Relaxed surfaces of SbPt2Sn3 (Pn-3m)

Miller indices refer to the conventional cell with roughly a = 6.5 Å. A slab's termination, or an adsorbate's site, needn't be the most stable one. Unless it was free, the lattice is the bulk crystal's, which may come from another functional.

A (111) slab (12 Pt, 6 Sb and 18 Sn atoms), relaxed in r2SCAN:
36
Lattice="9.2211 0 0 4.6106 7.9857 0 0 0 23.6913" pbc="T T F"
Sn 9.221 2.608 7.106
Sb 4.611 2.662 7.148
Sn 6.869 6.682 7.106
Sn 11.573 6.682 7.106
Pt 0 0 8.218
Pt 4.611 0.036 8.251
Pt 2.337 3.975 8.251
Pt 6.885 3.975 8.251
Sn 2.297 1.326 8.977
Sn 6.924 1.326 8.977
Sn 4.611 5.333 8.977
Sb 9.221 5.324 8.987
Sn 4.611 0.004 10.949
Sn 2.308 3.991 10.949
Sn 6.913 3.991 10.949
Sb 0 0 10.952
Pt 2.305 1.331 11.846
Pt 6.916 1.331 11.846
Pt 4.611 5.324 11.846
Pt 9.221 5.324 11.846
Sb 4.611 2.662 12.74
Sn 9.221 2.658 12.742
Sn 6.913 6.657 12.742
Sn 11.53 6.657 12.742
Sn 2.313 1.335 14.714
Sn 6.908 1.335 14.714
Sn 4.611 5.315 14.714
Sb 9.221 5.324 14.704
Pt 9.221 2.626 15.44
Pt 6.885 6.673 15.44
Pt 11.558 6.673 15.44
Pt 4.611 2.662 15.473
Sb 0 0 16.544
Sn 4.611 0.054 16.586
Sn 2.352 3.966 16.586
Sn 6.869 3.966 16.586

A (110) slab (12 Pt, 6 Sb and 18 Sn atoms), relaxed in r2SCAN with the first 12 atoms held:
36
Lattice="6.5203 0 0 0 9.2211 0 0 0 25.8064" pbc="T T F"
Sb 0 0 11.751
Sn 3.26 0 11.751
Pt 4.89 2.305 11.751
Sn 0 4.611 11.751
Sb 3.26 4.611 11.751
Pt 4.89 6.916 11.751
Pt 1.63 0 14.056
Sn 0 2.305 14.056
Sn 3.26 2.305 14.056
Pt 1.63 4.611 14.056
Sn 0 6.916 14.056
Sn 3.26 6.916 14.056
Sn 6.487 0 7.075
Sn 3.293 4.611 7.075
Sb 3.327 0 7.169
Sb 6.453 4.611 7.169
Pt 4.89 2.305 7.464
Pt 4.89 6.916 7.464
Pt 1.662 0 9.48
Sn 0.052 2.291 9.487
Sn 3.208 2.32 9.487
Pt 1.598 4.611 9.48
Sn 0.052 6.93 9.487
Sn 3.208 6.901 9.487
Sb 3.304 0 16.334
Sn 6.495 0 16.341
Pt 4.89 2.305 16.307
Sn 3.285 4.611 16.341
Sb 6.476 4.611 16.334
Pt 4.89 6.916 16.307
Pt 1.648 0 18.376
Pt 1.612 4.611 18.376
Sn 0.015 2.274 18.745
Sn 3.245 2.337 18.745
Sn 0.015 6.947 18.745
Sn 3.245 6.884 18.745

A (221) slab (20 Pt, 10 Sb and 30 Sn atoms), relaxed in r2SCAN with the first 20 atoms held:
60
Lattice="9.2211 0 0 4.6106 13.8317 0 0 0 25.1472" pbc="T T F"
Pt 4.611 5.379 10.944
Pt 9.221 5.379 10.944
Sn 0 0 11.487
Sb 4.611 0 11.487
Sn 2.305 6.916 11.487
Sn 6.916 6.916 11.487
Pt 2.305 1.537 12.03
Pt 6.916 1.537 12.03
Sn 4.611 3.074 12.574
Sb 9.221 3.074 12.574
Sn 6.916 9.99 12.574
Sn 11.526 9.99 12.574
Pt 4.611 11.526 13.117
Pt 9.221 11.526 13.117
Sb 4.611 6.147 13.66
Sn 9.221 6.147 13.66
Sn 6.916 13.063 13.66
Sn 11.526 13.063 13.66
Pt 6.916 7.684 14.204
Pt 11.526 7.684 14.204
Sn 4.611 1.44 7.247
Sb 9.221 1.465 7.265
Pt 2.292 2.849 8.04
Pt 6.929 2.849 8.04
Sn 9.221 4.5 8.123
Sb 4.611 4.424 8.21
Sn 6.971 11.448 8.19
Sn 11.471 11.448 8.19
Pt 4.611 12.969 8.903
Pt 9.221 12.971 8.898
Sn 4.611 7.66 9.217
Sb 9.221 7.664 9.243
Sn 2.3 0.56 9.352
Sn 6.921 0.56 9.352
Pt 6.944 9.21 9.972
Pt 11.499 9.21 9.972
Sb 4.611 10.687 10.382
Sn 9.221 10.696 10.392
Sn 2.3 3.865 10.46
Sn 6.921 3.865 10.46
Sn 4.611 9.212 14.711
Sb 9.221 9.177 14.7
Sn 2.305 2.402 14.762
Sn 6.916 2.402 14.762
Pt 4.611 3.845 15.184
Pt 9.221 3.892 15.208
Sb 4.611 12.53 15.793
Sn 9.221 12.461 15.801
Sn 2.277 5.393 15.995
Sn 6.944 5.393 15.995
Pt 2.352 0.119 16.226
Pt 6.869 0.119 16.226
Sb 4.611 1.644 16.948
Sn 9.221 1.691 16.953
Sn 6.883 8.573 17.037
Sn 11.559 8.573 17.037
Pt 4.611 10.243 17.114
Pt 9.221 10.158 17.114
Sn 6.954 11.593 17.9
Sn 11.488 11.593 17.9

A (211) slab (16 Pt, 8 Sb and 24 Sn atoms), relaxed in r2SCAN:
48
Lattice="9.2211 0 0 0 11.2935 0 0 0 24.9276" pbc="T T F"
Sn 2.298 2.252 7.296
Sn 6.952 2.346 7.311
Pt 6.924 11.071 7.762
Sn 0.225 0.126 8.357
Sn 9.215 5.751 8.4
Sb 4.454 0.209 8.504
Sb 4.594 5.775 8.499
Pt 0.034 3.01 8.716
Pt 4.6 3.031 8.747
Sn 2.293 9.393 9.589
Sn 6.914 9.368 9.733
Sn 2.295 3.948 9.907
Sn 6.936 3.913 9.917
Pt 2.334 6.636 9.987
Pt 6.878 6.59 9.965
Sb 9.209 1.822 11.138
Sb 9.217 7.531 11.122
Sn 4.606 7.607 11.121
Pt 4.578 10.384 11.124
Sn 4.609 1.892 11.195
Pt 0.008 10.304 11.163
Sn 6.914 11.224 12.342
Pt 2.293 2.817 12.446
Sn 2.286 11.219 12.352
Pt 6.903 2.83 12.481
Sn 2.303 5.716 12.586
Sn 6.896 5.721 12.576
Sn 9.219 3.755 13.733
Sb 4.598 3.825 13.79
Pt 4.618 6.636 13.765
Pt 9.188 6.557 13.804
Sn 9.217 9.333 13.807
Sb 4.607 9.409 13.806
Pt 6.945 10.304 14.94
Sn 2.325 1.734 15.011
Sn 6.905 1.699 15.02
Pt 2.267 10.351 14.963
Sn 2.303 7.572 15.194
Sn 6.903 7.547 15.339
Pt 4.645 2.637 16.211
Pt 9.21 2.615 16.181
Sb 9.064 5.438 16.424
Sb 9.205 11.166 16.429
Sn 4.604 11.19 16.527
Sn 4.835 5.521 16.57
Pt 2.313 5.869 17.166
Sn 2.342 3.301 17.617
Sn 6.909 3.395 17.632
